Relaxed structures from a DFT study of Re at the coincidence interface of Mo(110) with N-terminated TiN(111)

They can include metastable forms and reference structures, such as a clean host or a free molecule. Learned potentials proposed many of the starting structures, and made any amorphous part.

A periodic cell (Mo82N52ReTi39), relaxed in r2SCAN with the first 40 atoms held:
174
Lattice="7.2762 2.5725 0 -1.819 12.8626 0 -0.2757 -3.5504 21.373" pbc="T T T"
Ti 0.015 -1.74 17.378
Ti 2.944 -1.738 17.407
Ti 1.447 0.794 17.412
Ti 4.363 0.821 17.388
Ti 2.827 3.326 17.446
Ti 5.783 3.336 17.439
Ti 4.052 11.103 17.44
Ti -0.108 3.313 17.484
Ti 4.223 5.902 17.507
Ti -0.28 8.522 17.497
Ti 1.272 5.947 17.57
Ti 2.655 8.497 17.606
Ti 5.615 8.504 17.551
N -0.018 -0.075 18.58
N 2.939 -0.001 18.638
N 1.364 2.379 18.619
N 4.292 2.438 18.578
N 1.493 -2.5 18.743
N 5.896 0.07 18.739
N 2.763 4.922 18.721
N 5.657 4.893 18.734
N -0.099 4.889 18.769
N 4.308 7.502 18.804
N 2.532 10.395 18.79
N 5.403 10.395 18.83
N 1.118 7.726 18.938
Mo 1.327 3.854 20.045
Mo 0.167 -1.526 20.117
Mo 2.932 -1.48 20.129
Mo 4.039 3.883 20.07
Mo 5.771 6.43 20.092
Mo 2.882 6.502 20.074
Mo -0.609 1.146 20.228
Mo 2.06 1.147 20.243
Mo 4.737 1.131 20.185
Mo -0.511 8.806 20.2
Mo 3.935 11.397 20.162
Mo 0.17 6.25 20.304
Mo 4.79 8.903 20.287
Mo 2.164 9.014 20.381
Mo 1.472 3.445 1.008
Mo 4.186 3.449 1.036
Mo 6.91 3.445 1.046
Mo 6.004 6.039 0.968
Mo 0.537 6.062 1.005
Mo 3.258 6.059 0.968
Mo 2.376 8.623 1.021
Mo 5.086 8.642 1.016
Mo 2.345 0.892 1.079
Mo -0.373 8.597 1.101
Mo -1.282 11.189 1.119
Mo 1.453 11.169 1.128
Mo 4.183 11.164 1.11
Mo 3.272 13.776 1.147
Mo 0.516 2.192 3.279
Mo 3.238 2.191 3.297
Mo 5.979 2.189 3.301
Mo -0.35 4.758 3.257
Mo 2.363 4.763 3.255
Mo 5.073 4.758 3.263
Mo 1.483 7.324 3.278
Mo 4.208 7.325 3.265
Mo 0.549 9.885 3.321
Mo 3.287 9.886 3.311
Mo 6.021 9.885 3.298
Mo -0.386 12.469 3.308
Mo 2.347 12.467 3.325
Mo 5.086 12.462 3.334
Mo 2.35 0.894 5.51
Mo 1.451 3.485 5.497
Mo 4.183 3.485 5.484
Mo 6.906 3.473 5.496
Mo 0.556 6.043 5.501
Mo 3.286 6.045 5.507
Mo 6.014 6.049 5.51
Mo -0.366 8.602 5.523
Mo 2.371 8.601 5.513
Mo 5.107 8.608 5.506
Mo -1.292 11.167 5.511
Mo 1.437 11.167 5.518
Mo 4.173 11.168 5.524
Mo 3.255 13.742 5.511
Mo 1.381 -0.438 7.725
Mo 0.577 2.209 7.734
Mo 3.259 2.176 7.705
Mo 5.951 2.151 7.697
Re -0.288 4.81 7.716
Mo 2.437 4.801 7.723
Mo 5.172 4.808 7.737
Mo 1.5 7.33 7.745
Mo 4.26 7.352 7.736
Mo 2.283 12.423 7.749
Mo -1.24 7.315 7.763
Mo 0.509 9.858 7.768
Mo 3.275 9.866 7.767
Mo 5.023 12.43 7.764
Mo 4.569 0.781 10.042
Mo -0.164 3.321 10.039
Mo 1.212 5.861 10.042
Mo 2.669 8.439 10.038
Mo 5.571 8.425 10.022
Mo -0.215 8.453 10.039
Mo 1.297 11.047 10.022
Mo 4.18 11.032 10.03
Mo -1.599 11.066 10.021
Mo 1.586 0.753 10.065
Mo 2.822 3.3 10.061
Mo 5.841 3.3 10.063
Mo 4.16 5.875 10.068
N 3.046 -0.065 11.286
N 0.064 -0.042 11.286
N 1.346 2.54 11.308
N 4.344 2.542 11.298
N -0.222 5.059 11.343
N 2.715 5.074 11.34
N 5.68 5.09 11.326
N 1.228 7.593 11.341
N 4.14 7.616 11.345
N -0.198 10.192 11.312
N 2.703 10.174 11.323
N 5.603 10.16 11.33
N 4.166 12.778 11.294
Ti 1.52 -0.926 12.515
Ti 2.89 1.672 12.524
Ti 5.848 1.655 12.513
Ti 2.641 11.92 12.531
Ti -0.066 1.675 12.556
Ti 1.312 4.228 12.586
Ti 4.259 4.241 12.572
Ti -0.203 6.767 12.612
Ti 2.721 6.777 12.612
Ti 5.65 6.784 12.604
Ti -1.704 9.337 12.559
Ti 1.228 9.336 12.589
Ti 4.15 9.338 12.602
N 0.064 -1.796 13.729
N 1.454 0.781 13.716
N 4.397 0.783 13.715
N 5.775 3.355 13.731
N 1.179 11.059 13.749
N -0.124 3.361 13.783
N 2.823 3.357 13.755
N 1.27 5.928 13.812
N 4.206 5.93 13.802
N -0.236 8.482 13.793
N 2.688 8.483 13.811
N 5.615 8.493 13.815
N 4.11 11.054 13.772
Ti 0.005 -0.079 14.974
Ti 2.948 -0.088 14.979
Ti 5.878 -0.094 14.996
Ti 1.378 2.478 14.981
Ti 4.335 2.493 14.979
Ti 2.761 5.05 15.029
Ti 5.708 5.052 15.002
Ti -0.284 10.197 15.02
Ti 2.653 10.194 15.048
Ti -0.175 5.048 15.067
Ti 1.237 7.626 15.095
Ti 4.163 7.628 15.087
Ti 5.588 10.201 15.07
N 1.483 -0.926 16.182
N 4.419 -0.926 16.212
N -0.067 1.631 16.208
N 2.88 1.639 16.18
N 5.821 1.644 16.173
N 4.267 4.202 16.237
N -1.74 9.356 16.247
N 1.317 4.204 16.282
N -0.211 6.769 16.338
N 2.721 6.771 16.341
N 5.659 6.769 16.306
N 1.203 9.347 16.299
N 4.124 9.341 16.335

A periodic cell (Mo82N52ReTi39), relaxed in r2SCAN with the first 40 atoms held:
174
Lattice="7.2762 2.5725 0 -1.819 12.8626 0 -0.2757 -3.5504 21.373" pbc="T T T"
Ti 0.015 -1.74 17.378
Ti 2.944 -1.738 17.407
Ti 1.447 0.794 17.412
Ti 4.363 0.821 17.388
Ti 2.827 3.326 17.446
Ti 5.783 3.336 17.439
Ti 4.052 11.103 17.44
Ti -0.108 3.313 17.484
Ti 4.223 5.902 17.507
Ti -0.28 8.522 17.497
Ti 1.272 5.947 17.57
Ti 2.655 8.497 17.606
Ti 5.615 8.504 17.551
N -0.018 -0.075 18.58
N 2.939 -0.001 18.638
N 1.364 2.379 18.619
N 4.292 2.438 18.578
N 1.493 -2.5 18.743
N 5.896 0.07 18.739
N 2.763 4.922 18.721
N 5.657 4.893 18.734
N -0.099 4.889 18.769
N 4.308 7.502 18.804
N 2.532 10.395 18.79
N 5.403 10.395 18.83
N 1.118 7.726 18.938
Mo 1.327 3.854 20.045
Mo 0.167 -1.526 20.117
Mo 2.932 -1.48 20.129
Mo 4.039 3.883 20.07
Mo 5.771 6.43 20.092
Mo 2.882 6.502 20.074
Mo -0.609 1.146 20.228
Mo 2.06 1.147 20.243
Mo 4.737 1.131 20.185
Mo -0.511 8.806 20.2
Mo 3.935 11.397 20.162
Mo 0.17 6.25 20.304
Mo 4.79 8.903 20.287
Mo 2.164 9.014 20.381
Mo 1.468 3.446 1.008
Mo 4.181 3.449 1.035
Mo 6.904 3.447 1.048
Mo 5.999 6.04 0.968
Mo 0.532 6.062 1.004
Mo 3.253 6.06 0.969
Mo 2.371 8.624 1.02
Mo 5.081 8.643 1.015
Mo 2.34 0.892 1.079
Mo -0.378 8.597 1.103
Mo -1.286 11.189 1.119
Mo 1.447 11.17 1.128
Mo 4.178 11.165 1.109
Mo 3.268 13.776 1.147
Mo 0.506 2.193 3.28
Mo 3.232 2.189 3.293
Mo 5.971 2.189 3.301
Mo -0.362 4.759 3.256
Mo 2.353 4.759 3.251
Mo 5.064 4.762 3.269
Mo 1.473 7.32 3.284
Mo 4.196 7.328 3.262
Mo 0.542 9.884 3.324
Mo 3.277 9.887 3.31
Mo 6.012 9.888 3.293
Mo -0.395 12.469 3.309
Mo 2.338 12.467 3.324
Mo 5.078 12.461 3.334
Mo 2.337 0.892 5.508
Mo 1.444 3.484 5.492
Mo 4.171 3.481 5.483
Mo 6.892 3.474 5.5
Mo 0.544 6.04 5.503
Mo 3.275 6.046 5.511
Mo 5.991 6.054 5.509
Mo -0.378 8.6 5.525
Mo 2.361 8.601 5.515
Mo 5.088 8.611 5.503
Mo -1.305 11.167 5.51
Mo 1.425 11.167 5.521
Mo 4.159 11.17 5.522
Mo 3.245 13.742 5.51
Mo 1.363 -0.438 7.726
Mo 5.935 2.146 7.702
Mo 0.561 2.207 7.733
Mo 3.243 2.171 7.7
Mo -0.314 4.8 7.721
Mo 2.44 4.815 7.721
Mo 5.143 4.802 7.738
Mo 1.499 7.335 7.748
Re 4.225 7.369 7.731
Mo -1.266 7.308 7.76
Mo 0.497 9.856 7.769
Mo 3.262 9.871 7.769
Mo 2.267 12.426 7.75
Mo 5.013 12.425 7.764
Mo 4.571 0.78 10.04
Mo 4.174 5.882 10.042
Mo -0.217 8.446 10.035
Mo 2.679 8.429 10.022
Mo 5.57 8.425 10.032
Mo 1.295 11.047 10.022
Mo 4.178 11.032 10.03
Mo -1.598 11.061 10.02
Mo 1.596 0.754 10.062
Mo -0.145 3.306 10.067
Mo 2.833 3.301 10.058
Mo 5.851 3.298 10.065
Mo 1.223 5.866 10.057
N 3.05 -0.066 11.287
N 0.074 -0.045 11.285
N 1.368 2.535 11.317
N 4.35 2.541 11.296
N -0.22 5.06 11.346
N 2.736 5.076 11.336
N 5.673 5.093 11.325
N 1.233 7.603 11.341
N 4.139 7.612 11.344
N -0.197 10.189 11.311
N 2.702 10.166 11.32
N 5.604 10.159 11.331
N 4.168 12.776 11.295
Ti 1.524 -0.927 12.517
Ti 2.897 1.672 12.528
Ti 5.852 1.653 12.512
Ti 2.644 11.92 12.531
Ti -0.062 1.673 12.551
Ti 1.318 4.231 12.586
Ti 4.262 4.241 12.575
Ti -0.201 6.767 12.614
Ti 2.725 6.778 12.611
Ti 5.653 6.784 12.604
Ti -1.699 9.334 12.561
Ti 1.229 9.335 12.59
Ti 4.152 9.336 12.602
N 0.067 -1.798 13.728
N 1.456 0.781 13.717
N 4.401 0.782 13.717
N 5.78 3.354 13.73
N -0.12 3.36 13.781
N 2.826 3.357 13.756
N 1.273 5.927 13.811
N 4.21 5.931 13.802
N -0.234 8.481 13.794
N 2.691 8.483 13.812
N 5.617 8.492 13.815
N 1.182 11.059 13.75
N 4.112 11.053 13.772
Ti 0.006 -0.079 14.975
Ti 2.951 -0.089 14.98
Ti 5.878 -0.093 14.997
Ti 1.382 2.478 14.981
Ti 4.338 2.492 14.98
Ti 2.765 5.05 15.03
Ti 5.711 5.051 15.003
Ti -0.283 10.196 15.02
Ti 2.654 10.193 15.048
Ti -0.173 5.048 15.065
Ti 1.238 7.625 15.094
Ti 4.166 7.628 15.089
Ti 5.589 10.2 15.069
N 1.484 -0.926 16.182
N 4.42 -0.926 16.213
N -0.065 1.631 16.207
N 2.881 1.638 16.18
N 5.822 1.644 16.174
N 4.268 4.201 16.237
N -1.74 9.356 16.247
N 1.318 4.204 16.281
N -0.21 6.769 16.338
N 2.721 6.771 16.341
N 5.66 6.769 16.306
N 1.204 9.347 16.3
N 4.125 9.341 16.335

A periodic cell (Mo82N52ReTi39), relaxed in r2SCAN with the first 40 atoms held:
174
Lattice="7.2762 2.5725 0 -1.819 12.8626 0 -0.2757 -3.5504 21.373" pbc="T T T"
Ti 0.015 -1.74 17.378
Ti 2.944 -1.738 17.407
Ti 1.447 0.794 17.412
Ti 4.363 0.821 17.388
Ti 2.827 3.326 17.446
Ti 5.783 3.336 17.439
Ti 4.052 11.103 17.44
Ti -0.108 3.313 17.484
Ti 4.223 5.902 17.507
Ti -0.28 8.522 17.497
Ti 1.272 5.947 17.57
Ti 2.655 8.497 17.606
Ti 5.615 8.504 17.551
N -0.018 -0.075 18.58
N 2.939 -0.001 18.638
N 1.364 2.379 18.619
N 4.292 2.438 18.578
N 1.493 -2.5 18.743
N 5.896 0.07 18.739
N 2.763 4.922 18.721
N 5.657 4.893 18.734
N -0.099 4.889 18.769
N 4.308 7.502 18.804
N 2.532 10.395 18.79
N 5.403 10.395 18.83
N 1.118 7.726 18.938
Mo 1.327 3.854 20.045
Mo 0.167 -1.526 20.117
Mo 2.932 -1.48 20.129
Mo 4.039 3.883 20.07
Mo 5.771 6.43 20.092
Mo 2.882 6.502 20.074
Mo -0.609 1.146 20.228
Mo 2.06 1.147 20.243
Mo 4.737 1.131 20.185
Mo -0.511 8.806 20.2
Mo 3.935 11.397 20.162
Mo 0.17 6.25 20.304
Mo 4.79 8.903 20.287
Mo 2.164 9.014 20.381
Mo 1.474 3.444 1.007
Mo 4.188 3.448 1.035
Mo 6.912 3.445 1.048
Mo 6.006 6.038 0.967
Mo 0.54 6.06 1.006
Mo 3.26 6.059 0.968
Mo 2.379 8.623 1.018
Mo 5.089 8.641 1.017
Mo 2.348 0.89 1.078
Mo -0.369 8.595 1.102
Mo -1.281 11.188 1.119
Mo 1.455 11.168 1.128
Mo 4.186 11.163 1.109
Mo 3.275 13.775 1.148
Mo 0.521 2.187 3.272
Mo 3.244 2.19 3.296
Mo 5.982 2.189 3.303
Mo -0.343 4.755 3.259
Mo 2.371 4.761 3.256
Mo 5.08 4.761 3.268
Mo 1.487 7.319 3.284
Mo 4.213 7.328 3.258
Mo 0.553 9.884 3.321
Mo 3.291 9.886 3.308
Mo 6.027 9.884 3.299
Mo -0.381 12.468 3.307
Mo 2.352 12.466 3.324
Mo 5.091 12.46 3.335
Mo 2.358 0.892 5.508
Mo 1.469 3.483 5.501
Mo 4.187 3.484 5.488
Mo 6.915 3.475 5.496
Mo 0.568 6.038 5.503
Mo 3.293 6.046 5.506
Mo 6.02 6.045 5.504
Mo -0.358 8.599 5.525
Mo 2.377 8.603 5.51
Mo 5.111 8.606 5.506
Mo -1.286 11.165 5.51
Mo 1.444 11.166 5.518
Mo 4.179 11.167 5.523
Mo 3.264 13.743 5.512
Mo 1.39 -0.435 7.721
Mo 0.603 2.218 7.742
Mo 3.268 2.176 7.701
Mo 5.964 2.154 7.7
Mo -0.266 4.794 7.723
Re 2.463 4.809 7.714
Mo 5.167 4.792 7.736
Mo 1.522 7.333 7.747
Mo 4.254 7.346 7.73
Mo 2.295 12.421 7.748
Mo -1.232 7.309 7.762
Mo 0.514 9.863 7.769
Mo 3.282 9.867 7.766
Mo 5.033 12.425 7.764
Mo 4.562 0.781 10.045
Mo 2.798 3.312 10.033
Mo 1.209 5.856 10.027
Mo 2.669 8.445 10.042
Mo 5.562 8.435 10.041
Mo -0.214 8.452 10.038
Mo 4.179 11.032 10.029
Mo -1.6 11.069 10.022
Mo 1.295 11.053 10.022
Mo 1.575 0.748 10.065
Mo -0.171 3.311 10.07
Mo 5.825 3.296 10.066
Mo 4.148 5.873 10.052
N 3.039 -0.062 11.287
N 0.057 -0.041 11.287
N 1.355 2.534 11.313
N 4.319 2.549 11.291
N -0.221 5.061 11.344
N 2.711 5.072 11.335
N 5.659 5.089 11.329
N 1.225 7.59 11.339
N 4.134 7.608 11.345
N -0.2 10.193 11.311
N 2.701 10.178 11.325
N 5.602 10.168 11.334
N 4.162 12.779 11.293
Ti 1.515 -0.925 12.517
Ti 2.886 1.673 12.531
Ti 5.841 1.656 12.508
Ti 2.636 11.921 12.53
Ti -0.072 1.675 12.553
Ti 1.308 4.229 12.587
Ti 4.251 4.24 12.572
Ti -0.205 6.769 12.613
Ti 2.717 6.777 12.61
Ti 5.645 6.782 12.604
Ti -1.708 9.337 12.56
Ti 1.223 9.337 12.586
Ti 4.148 9.337 12.602
N 0.06 -1.795 13.727
N 1.448 0.782 13.717
N 4.395 0.783 13.715
N 5.771 3.355 13.731
N 1.176 11.06 13.75
N -0.128 3.36 13.782
N 2.819 3.358 13.757
N 1.268 5.928 13.812
N 4.203 5.931 13.802
N -0.238 8.482 13.793
N 2.685 8.484 13.81
N 5.612 8.492 13.815
N 4.107 11.054 13.772
Ti 0.002 -0.079 14.974
Ti 2.946 -0.087 14.98
Ti 5.875 -0.092 14.996
Ti 1.375 2.478 14.981
Ti 4.331 2.493 14.979
Ti 2.759 5.05 15.031
Ti 5.704 5.051 15.002
Ti -0.286 10.196 15.02
Ti 2.651 10.195 15.048
Ti -0.177 5.048 15.066
Ti 1.235 7.627 15.096
Ti 4.161 7.629 15.087
Ti 5.587 10.2 15.07
N 1.482 -0.926 16.181
N 4.417 -0.926 16.212
N -0.069 1.631 16.208
N 2.878 1.639 16.18
N 5.819 1.645 16.173
N 4.265 4.202 16.237
N -1.742 9.357 16.247
N 1.316 4.204 16.282
N -0.211 6.769 16.338
N 2.72 6.771 16.341
N 5.658 6.769 16.306
N 1.202 9.347 16.299
N 4.123 9.341 16.334

A periodic cell (Mo82N52ReTi39), relaxed in r2SCAN with the first 40 atoms held:
174
Lattice="7.2762 2.5725 0 -1.819 12.8626 0 -0.2757 -3.5504 21.373" pbc="T T T"
Ti 0.015 -1.74 17.378
Ti 2.944 -1.738 17.407
Ti 1.447 0.794 17.412
Ti 4.363 0.821 17.388
Ti 2.827 3.326 17.446
Ti 5.783 3.336 17.439
Ti 4.052 11.103 17.44
Ti -0.108 3.313 17.484
Ti 4.223 5.902 17.507
Ti -0.28 8.522 17.497
Ti 1.272 5.947 17.57
Ti 2.655 8.497 17.606
Ti 5.615 8.504 17.551
N -0.018 -0.075 18.58
N 2.939 -0.001 18.638
N 1.364 2.379 18.619
N 4.292 2.438 18.578
N 1.493 -2.5 18.743
N 5.896 0.07 18.739
N 2.763 4.922 18.721
N 5.657 4.893 18.734
N -0.099 4.889 18.769
N 4.308 7.502 18.804
N 2.532 10.395 18.79
N 5.403 10.395 18.83
N 1.118 7.726 18.938
Mo 1.327 3.854 20.045
Mo 0.167 -1.526 20.117
Mo 2.932 -1.48 20.129
Mo 4.039 3.883 20.07
Mo 5.771 6.43 20.092
Mo 2.882 6.502 20.074
Mo -0.609 1.146 20.228
Mo 2.06 1.147 20.243
Mo 4.737 1.131 20.185
Mo -0.511 8.806 20.2
Mo 3.935 11.397 20.162
Mo 0.17 6.25 20.304
Mo 4.79 8.903 20.287
Mo 2.164 9.014 20.381
Mo 1.474 3.444 1.006
Mo 4.188 3.448 1.035
Mo 6.911 3.445 1.047
Mo 6.006 6.039 0.968
Mo 0.539 6.059 1.007
Mo 3.26 6.058 0.969
Mo 2.378 8.621 1.02
Mo 5.088 8.642 1.014
Mo 2.348 0.891 1.08
Mo -0.37 8.596 1.102
Mo -1.281 11.188 1.12
Mo 1.454 11.168 1.127
Mo 4.185 11.162 1.11
Mo 3.275 13.774 1.146
Mo 0.521 2.191 3.278
Mo 3.244 2.186 3.289
Mo 5.981 2.189 3.303
Mo -0.344 4.759 3.251
Mo 2.372 4.759 3.257
Mo 5.081 4.759 3.269
Mo 1.487 7.32 3.284
Mo 4.211 7.324 3.265
Mo 0.552 9.883 3.321
Mo 3.288 9.886 3.308
Mo 6.024 9.885 3.297
Mo -0.383 12.468 3.309
Mo 2.351 12.466 3.323
Mo 5.09 12.46 3.334
Mo 2.36 0.895 5.508
Mo 1.464 3.477 5.492
Mo 4.194 3.485 5.492
Mo 6.913 3.472 5.498
Mo 0.564 6.036 5.503
Mo 3.295 6.042 5.507
Mo 6.017 6.044 5.507
Mo -0.36 8.599 5.524
Mo 2.376 8.601 5.513
Mo 5.109 8.609 5.502
Mo -1.285 11.166 5.511
Mo 1.443 11.165 5.517
Mo 4.178 11.167 5.523
Mo 3.263 13.742 5.511
Mo 1.393 -0.433 7.722
Mo 0.586 2.203 7.737
Mo 3.276 2.181 7.711
Mo 5.959 2.154 7.693
Mo -0.285 4.79 7.718
Mo 2.465 4.795 7.722
Re 5.183 4.796 7.724
Mo 1.519 7.332 7.746
Mo 4.264 7.35 7.731
Mo 2.295 12.424 7.746
Mo -1.234 7.312 7.761
Mo 0.517 9.859 7.769
Mo 3.28 9.872 7.767
Mo 5.037 12.425 7.763
Mo 4.56 0.78 10.044
Mo 5.811 3.307 10.041
Mo 4.151 5.864 10.036
Mo 2.671 8.443 10.041
Mo 5.565 8.441 10.045
Mo -0.215 8.454 10.039
Mo 4.178 11.036 10.029
Mo -1.604 11.075 10.023
Mo 1.296 11.055 10.021
Mo 1.565 0.748 10.07
Mo -0.173 3.315 10.059
Mo 2.807 3.304 10.066
Mo 1.211 5.869 10.05
N 3.037 -0.06 11.286
N 0.04 -0.033 11.282
N 1.344 2.538 11.314
N 4.335 2.543 11.298
N -0.224 5.059 11.346
N 2.717 5.077 11.339
N 5.661 5.089 11.324
N 1.226 7.6 11.344
N 4.134 7.603 11.344
N -0.202 10.197 11.309
N 2.7 10.178 11.323
N 5.601 10.172 11.336
N 4.16 12.782 11.293
Ti 1.513 -0.923 12.514
Ti 2.883 1.675 12.529
Ti 5.842 1.658 12.515
Ti 2.633 11.924 12.53
Ti -0.075 1.677 12.554
Ti 1.306 4.23 12.588
Ti 4.252 4.244 12.575
Ti -0.205 6.769 12.614
Ti 2.719 6.78 12.612
Ti 5.643 6.784 12.603
Ti -1.71 9.339 12.559
Ti 1.221 9.339 12.587
Ti 4.146 9.339 12.599
N 0.059 -1.795 13.728
N 1.447 0.782 13.717
N 4.392 0.784 13.716
N 5.77 3.357 13.733
N 1.174 11.062 13.749
N -0.129 3.362 13.783
N 2.818 3.359 13.757
N 1.267 5.929 13.812
N 4.203 5.933 13.804
N -0.239 8.483 13.793
N 2.685 8.486 13.81
N 5.611 8.494 13.815
N 4.106 11.056 13.772
Ti 0.001 -0.078 14.974
Ti 2.946 -0.087 14.98
Ti 5.875 -0.091 14.997
Ti 1.374 2.479 14.981
Ti 4.331 2.494 14.98
Ti 2.758 5.05 15.031
Ti 5.705 5.052 15.004
Ti -0.288 10.199 15.018
Ti 2.651 10.195 15.048
Ti -0.178 5.049 15.066
Ti 1.235 7.627 15.097
Ti 4.161 7.631 15.089
Ti 5.586 10.202 15.071
N 1.481 -0.925 16.182
N 4.417 -0.925 16.212
N -0.069 1.631 16.208
N 2.877 1.639 16.18
N 5.819 1.645 16.174
N 4.265 4.202 16.238
N -1.742 9.357 16.247
N 1.316 4.205 16.282
N -0.211 6.769 16.338
N 2.72 6.771 16.341
N 5.657 6.769 16.306
N 1.201 9.349 16.299
N 4.123 9.342 16.334

A periodic cell (Mo82N52ReTi39), relaxed in r2SCAN with the first 40 atoms held:
174
Lattice="7.2762 2.5725 0 -1.819 12.8626 0 -0.2757 -3.5504 21.373" pbc="T T T"
Ti 0.015 -1.74 17.378
Ti 2.944 -1.738 17.407
Ti 1.447 0.794 17.412
Ti 4.363 0.821 17.388
Ti 2.827 3.326 17.446
Ti 5.783 3.336 17.439
Ti 4.052 11.103 17.44
Ti -0.108 3.313 17.484
Ti 4.223 5.902 17.507
Ti -0.28 8.522 17.497
Ti 1.272 5.947 17.57
Ti 2.655 8.497 17.606
Ti 5.615 8.504 17.551
N -0.018 -0.075 18.58
N 2.939 -0.001 18.638
N 1.364 2.379 18.619
N 4.292 2.438 18.578
N 1.493 -2.5 18.743
N 5.896 0.07 18.739
N 2.763 4.922 18.721
N 5.657 4.893 18.734
N -0.099 4.889 18.769
N 4.308 7.502 18.804
N 2.532 10.395 18.79
N 5.403 10.395 18.83
N 1.118 7.726 18.938
Mo 1.327 3.854 20.045
Mo 0.167 -1.526 20.117
Mo 2.932 -1.48 20.129
Mo 4.039 3.883 20.07
Mo 5.771 6.43 20.092
Mo 2.882 6.502 20.074
Mo -0.609 1.146 20.228
Mo 2.06 1.147 20.243
Mo 4.737 1.131 20.185
Mo -0.511 8.806 20.2
Mo 3.935 11.397 20.162
Mo 0.17 6.25 20.304
Mo 4.79 8.903 20.287
Mo 2.164 9.014 20.381
Mo 1.465 3.445 1.007
Mo 6.901 3.447 1.048
Mo 4.178 3.45 1.036
Mo 5.996 6.04 0.969
Mo 0.528 6.062 1.005
Mo 3.25 6.06 0.969
Mo 2.368 8.624 1.02
Mo 5.077 8.643 1.014
Mo 2.338 0.892 1.079
Mo -0.381 8.598 1.103
Mo -1.291 11.19 1.119
Mo 1.444 11.171 1.127
Mo 4.175 11.164 1.111
Mo 3.265 13.777 1.147
Mo 0.501 2.191 3.276
Mo 3.226 2.189 3.293
Mo 5.963 2.189 3.302
Mo -0.369 4.755 3.251
Mo 2.347 4.762 3.256
Mo 5.056 4.762 3.271
Mo 1.465 7.322 3.283
Mo 4.188 7.327 3.262
Mo 0.534 9.884 3.323
Mo 3.272 9.889 3.304
Mo 6.005 9.885 3.297
Mo -0.401 12.469 3.308
Mo 2.333 12.467 3.324
Mo 5.074 12.46 3.337
Mo 2.329 0.89 5.507
Mo 1.436 3.48 5.489
Mo 4.159 3.483 5.487
Mo 6.883 3.472 5.497
Mo 0.535 6.04 5.502
Mo 3.256 6.052 5.513
Mo 5.989 6.05 5.504
Mo -0.383 8.6 5.526
Mo 2.347 8.605 5.51
Mo 5.08 8.609 5.505
Mo -1.314 11.167 5.513
Mo 1.415 11.168 5.518
Mo 4.152 11.168 5.524
Mo 3.236 13.741 5.51
Mo 1.35 -0.435 7.728
Mo 5.92 2.148 7.703
Mo 0.549 2.203 7.729
Mo 3.229 2.163 7.698
Mo -0.301 4.812 7.716
Mo 2.416 4.816 7.725
Mo 5.129 4.798 7.74
Re 1.465 7.356 7.742
Mo 4.214 7.358 7.734
Mo -1.263 7.315 7.76
Mo 0.489 9.861 7.772
Mo 3.242 9.862 7.765
Mo 2.259 12.422 7.751
Mo 5.003 12.422 7.765
Mo 4.577 0.778 10.039
Mo 1.244 5.869 10.04
Mo -0.204 8.439 10.024
Mo 2.677 8.423 10.028
Mo 5.577 8.434 10.046
Mo 1.295 11.046 10.022
Mo 4.179 11.025 10.027
Mo -1.595 11.061 10.018
Mo 1.603 0.755 10.062
Mo -0.137 3.313 10.061
Mo 2.842 3.3 10.055
Mo 5.866 3.299 10.067
Mo 4.192 5.869 10.077
N 3.055 -0.069 11.287
N 0.083 -0.048 11.287
N 1.373 2.535 11.313
N 4.359 2.54 11.294
N -0.2 5.064 11.343
N 2.732 5.074 11.34
N 5.694 5.088 11.335
N 1.234 7.597 11.341
N 4.141 7.615 11.348
N -0.196 10.182 11.308
N 2.705 10.163 11.319
N 5.61 10.169 11.332
N 4.171 12.772 11.293
Ti 1.529 -0.927 12.518
Ti 2.903 1.67 12.526
Ti 5.858 1.652 12.512
Ti 2.651 11.915 12.53
Ti -0.054 1.674 12.554
Ti 1.322 4.229 12.589
Ti 4.268 4.239 12.573
Ti -0.196 6.767 12.613
Ti 2.729 6.778 12.611
Ti 5.66 6.786 12.602
Ti -1.697 9.333 12.561
Ti 1.233 9.335 12.587
Ti 4.154 9.337 12.604
N 0.07 -1.799 13.728
N 1.461 0.78 13.717
N 4.405 0.78 13.715
N 5.784 3.353 13.731
N 1.185 11.058 13.75
N -0.116 3.361 13.783
N 2.832 3.357 13.756
N 1.277 5.928 13.812
N 4.215 5.93 13.801
N -0.23 8.48 13.795
N 2.693 8.482 13.812
N 5.621 8.491 13.815
N 4.115 11.053 13.773
Ti 0.01 -0.081 14.974
Ti 2.952 -0.089 14.979
Ti 5.881 -0.095 14.996
Ti 1.385 2.477 14.982
Ti 4.34 2.492 14.98
Ti 2.768 5.049 15.031
Ti 5.715 5.05 15.003
Ti -0.281 10.195 15.02
Ti 2.656 10.193 15.047
Ti -0.169 5.049 15.067
Ti 1.241 7.625 15.097
Ti 4.169 7.628 15.088
Ti 5.591 10.2 15.068
N 1.486 -0.927 16.182
N 4.421 -0.926 16.213
N -0.064 1.63 16.208
N 2.883 1.638 16.18
N 5.824 1.644 16.173
N 4.27 4.201 16.237
N -1.739 9.356 16.248
N 1.32 4.204 16.282
N -0.209 6.769 16.338
N 2.723 6.771 16.341
N 5.662 6.769 16.306
N 1.205 9.347 16.3
N 4.126 9.341 16.335
